Relaxed structures: Im-3m W(110) on Pnma Pd3B(001)

6 cells of W(110) on 1 of Pd3B(001), with [1-1-1] along [100]; the film is strained by +0.0% and −1.7% in the plane and +0.8% along its normal. The learned potential PET-MAD placed the film on the substrate, for up to three pairs of terminations. DFT then relaxed up to 6 Å on each side of the interface, with the rest of the substrate held and the rest of the film rigid, and the same atoms of each slab alone.

The interface (B10Pd30W36), relaxed in r2SCAN+rVV10:
76
Lattice="5.4737 0 0 0 7.6083 0 0 0 38.4" pbc="T T F"
Pd 2.971 1.903 7.405
Pd 4.433 4.304 7.407
Pd 4.435 7.111 7.41
B 0.408 5.708 7.481
Pd 1.747 4.311 8.039
Pd 1.749 7.102 8.036
Pd 0.22 1.903 8.202
B 3.281 5.708 8.608
B 2.069 1.9 9.225
Pd 5.231 5.704 9.717
Pd 3.689 0.547 9.826
Pd 3.69 3.254 9.825
Pd 0.966 0.536 10.534
Pd 0.965 3.266 10.534
Pd 2.51 5.704 10.599
B 4.867 1.902 11.059
B 0.604 5.707 11.698
Pd 2.945 1.902 12.139
Pd 4.489 4.346 12.224
Pd 4.489 7.066 12.224
Pd 1.765 4.343 12.929
Pd 1.767 7.075 12.927
Pd 0.192 1.907 13.026
B 3.35 5.7 13.43
B 2.115 1.948 14.089
Pd 5.277 5.733 14.527
Pd 3.714 0.57 14.706
Pd 3.679 3.279 14.733
Pd 1.014 0.575 15.325
Pd 0.934 3.296 15.325
Pd 2.582 5.735 15.396
B 4.805 1.907 15.894
B 0.646 5.6 16.422
Pd 4.56 4.3 17.244
Pd 4.688 7.107 17.158
Pd 3.153 1.87 17.43
Pd 0.417 1.895 17.736
Pd 1.85 4.327 17.669
Pd 1.858 7.052 17.694
B 3.508 5.833 18.173
W 3.428 0.348 19.786
W 4.303 2.883 19.783
W 5.206 5.414 19.793
W 0.641 0.335 19.91
W 1.589 2.893 19.927
W 2.463 5.434 20.03
W 2.496 1.618 22.084
W 5.216 1.628 22.084
W 3.42 4.146 22.122
W 0.647 4.16 22.105
W 1.562 6.709 22.128
W 4.31 6.694 22.1
W 3.401 0.358 24.349
W 0.663 0.361 24.355
W 1.575 2.891 24.351
W 4.312 2.892 24.352
W 2.486 5.428 24.356
W 5.225 5.432 24.356
W 2.487 1.625 26.601
W 5.224 1.625 26.601
W 0.663 4.161 26.601
W 3.4 4.161 26.601
W 1.575 6.697 26.601
W 4.312 6.697 26.601
W 0.665 0.355 28.842
W 3.402 0.355 28.842
W 1.577 2.892 28.842
W 4.314 2.892 28.842
W 2.489 5.428 28.842
W 5.226 5.428 28.842
W 2.49 1.621 31.012
W 5.227 1.621 31.012
W 0.666 4.157 31.012
W 3.402 4.157 31.012
W 1.578 6.693 31.012
W 4.315 6.693 31.012

The strained slab of Im-3m W(110) alone (W36), relaxed in r2SCAN+rVV10:
36
Lattice="5.4737 0 0 0 7.6083 0 0 0 25.6" pbc="T T F"
W 0.677 0.372 7.233
W 3.414 0.371 7.233
W 1.589 2.908 7.233
W 4.326 2.908 7.233
W 2.502 5.444 7.233
W 5.239 5.444 7.233
W 2.501 1.64 9.413
W 5.238 1.64 9.413
W 0.676 4.176 9.413
W 3.413 4.176 9.414
W 1.589 6.712 9.413
W 4.325 6.712 9.413
W 0.676 0.373 11.68
W 3.412 0.373 11.68
W 1.588 2.909 11.68
W 4.325 2.909 11.68
W 2.5 5.445 11.68
W 5.237 5.445 11.68
W 2.5 1.641 13.927
W 5.237 1.641 13.927
W 0.675 4.177 13.927
W 3.412 4.177 13.927
W 1.587 6.713 13.927
W 4.324 6.713 13.927
W 0.677 0.372 16.168
W 3.414 0.372 16.168
W 1.589 2.908 16.168
W 4.326 2.908 16.168
W 2.502 5.444 16.168
W 5.238 5.444 16.168
W 2.502 1.638 18.337
W 5.239 1.638 18.337
W 0.678 4.174 18.337
W 3.415 4.174 18.337
W 1.59 6.71 18.337
W 4.327 6.71 18.337
